Relaxed crystal structures

Ti2TaMn3Ge3 (Amm2), relaxed in r2SCAN:
{"group": "Amm2", "cell": {"a": 3.632, "b": 11.414, "c": 6.609}, "sites": [["Ta", "2b", 0.5, 0, 0.58], ["Ti", "4e", 0.5, 0.2932, 0.6995], ["Mn", "2a", 0, 0, 0.2434], ["Mn", "4d", 0, 0.127, 0.8665], ["Ge", "4d", 0, 0.333, -0.0079], ["Ge", "2b", 0.5, 0, -0.0076]]}

Ti2TaMn3Ge3 (Amm2), relaxed in PBEsol:
{"group": "Amm2", "cell": {"a": 3.285, "b": 11.312, "c": 6.563}, "sites": [["Ta", "2b", 0.5, 0, 0.585], ["Ti", "4e", 0.5, 0.298, 0.6916], ["Mn", "2a", 0, 0, 0.246], ["Mn", "4d", 0, 0.1255, 0.8568], ["Ge", "4d", 0, 0.3288, -0.0144], ["Ge", "2b", 0.5, 0, -0.006]]}

Ti3Ta3Mn6Ge2Si4 (P-62m), relaxed in r2SCAN:
{"group": "P-62m", "cell": {"a": 6.524, "c": 7.117}, "sites": [["Ti", "3f", 0.5851, 0, 0], ["Ta", "3g", 0.585, 0, 0.5], ["Mn", "6i", 0.2569, 0, 0.2485], ["Si", "4h", "1/3", "2/3", 0.2495], ["Ge", "1a", 0, 0, 0], ["Ge", "1b", 0, 0, 0.5]]}

Ti3Ta3Mn6Ge5Si (P-62m), relaxed in r2SCAN:
{"group": "P-62m", "cell": {"a": 6.563, "c": 7.209}, "sites": [["Ti", "3f", 0.5876, 0, 0], ["Ta", "3g", 0.5907, 0, 0.5], ["Mn", "6i", 0.2477, 0, 0.2547], ["Ge", "4h", "1/3", "2/3", 0.2478], ["Ge", "1a", 0, 0, 0], ["Si", "1b", 0, 0, 0.5]]}

TiTaMn2Ge2 (P-62m), relaxed in r2SCAN:
{"group": "P-62m", "cell": {"a": 6.577, "c": 7.291}, "sites": [["Ti", "3f", 0.5875, 0, 0], ["Ta", "3g", 0.584, 0, 0.5], ["Mn", "6i", 0.2519, 0, 0.2508], ["Ge", "4h", "1/3", "2/3", 0.2452], ["Ge", "1a", 0, 0, 0], ["Ge", "1b", 0, 0, 0.5]]}

Ti3Ta2NbMn6Ge5Si (Amm2), relaxed in r2SCAN:
{"group": "Amm2", "cell": {"a": 7.207, "b": 11.394, "c": 6.569}, "sites": [["Ti", "2a", 0, 0, 0.588], ["Ti", "4d", 0, 0.2938, 0.7067], ["Nb", "2b", 0.5, 0, 0.5913], ["Ta", "4e", 0.5, 0.2954, 0.705], ["Mn", "4c", 0.2543, 0, 0.2484], ["Mn", "8f", 0.254, 0.1242, 0.8774], ["Ge", "8f", 0.248, 0.3334, 0.0007], ["Ge", "2a", 0, 0, 0.0007], ["Si", "2b", 0.5, 0, 0.0008]]}

Ti3Ta2NbMn6Ge5Si (Amm2), relaxed in r2SCAN:
{"group": "Amm2", "cell": {"a": 7.3, "b": 11.349, "c": 6.549}, "sites": [["Nb", "2a", 0, 0, 0.5867], ["Ti", "4d", 0, 0.2928, 0.7072], ["Ti", "2b", 0.5, 0, 0.587], ["Ta", "4e", 0.5, 0.2946, 0.7046], ["Mn", "4c", 0.2554, 0, 0.2478], ["Mn", "8f", 0.2553, 0.1241, 0.8762], ["Ge", "8f", 0.2485, 0.3333, -0.0002], ["Ge", "2a", 0, 0, 0], ["Si", "2b", 0.5, 0, 0.0006]]}

Ti3Ta3Mn6Ge5Si (Amm2), relaxed in r2SCAN:
{"group": "Amm2", "cell": {"a": 7.283, "b": 11.345, "c": 6.541}, "sites": [["Ta", "2a", 0, 0, 0.591], ["Ti", "4d", 0, 0.2947, 0.7058], ["Ti", "2b", 0.5, 0, 0.5838], ["Ta", "4e", 0.5, 0.2925, 0.7067], ["Mn", "4c", 0.2456, 0, 0.248], ["Mn", "8f", 0.2461, 0.1244, 0.8763], ["Ge", "8f", 0.2484, 0.3334, 0.0001], ["Si", "2a", 0, 0, -0.001], ["Ge", "2b", 0.5, 0, 0.0002]]}

Ti3Ta3Mn6Ge5Si (Pm), relaxed in r2SCAN:
{"group": "Pm", "cell": {"a": 6.532, "b": 7.284, "c": 6.554, "beta": 119.95}, "sites": [["Ti", "1a", 0.586, 0, 0], ["Ta", "1a", 0.0001, 0, 0.5862], ["Ti", "1a", 0.4146, 0, 0.4144], ["Ti", "1b", 0.588, 0.5, -0.0006], ["Ta", "1b", -0.0004, 0.5, 0.588], ["Ta", "1b", 0.4105, 0.5, 0.4104], ["Mn", "2c", 0.2499, 0.2547, -0.0009], ["Mn", "2c", -0.0005, 0.2544, 0.2461], ["Mn", "2c", 0.7525, 0.2547, 0.7521], ["Ge", "2c", 0.3351, 0.2482, 0.6663], ["Ge", "2c", 0.6659, 0.2484, 0.3316], ["Ge", "1a", 0.0008, 0, -0.0002], ["Si", "1b", 0.0016, 0.5, 0]]}
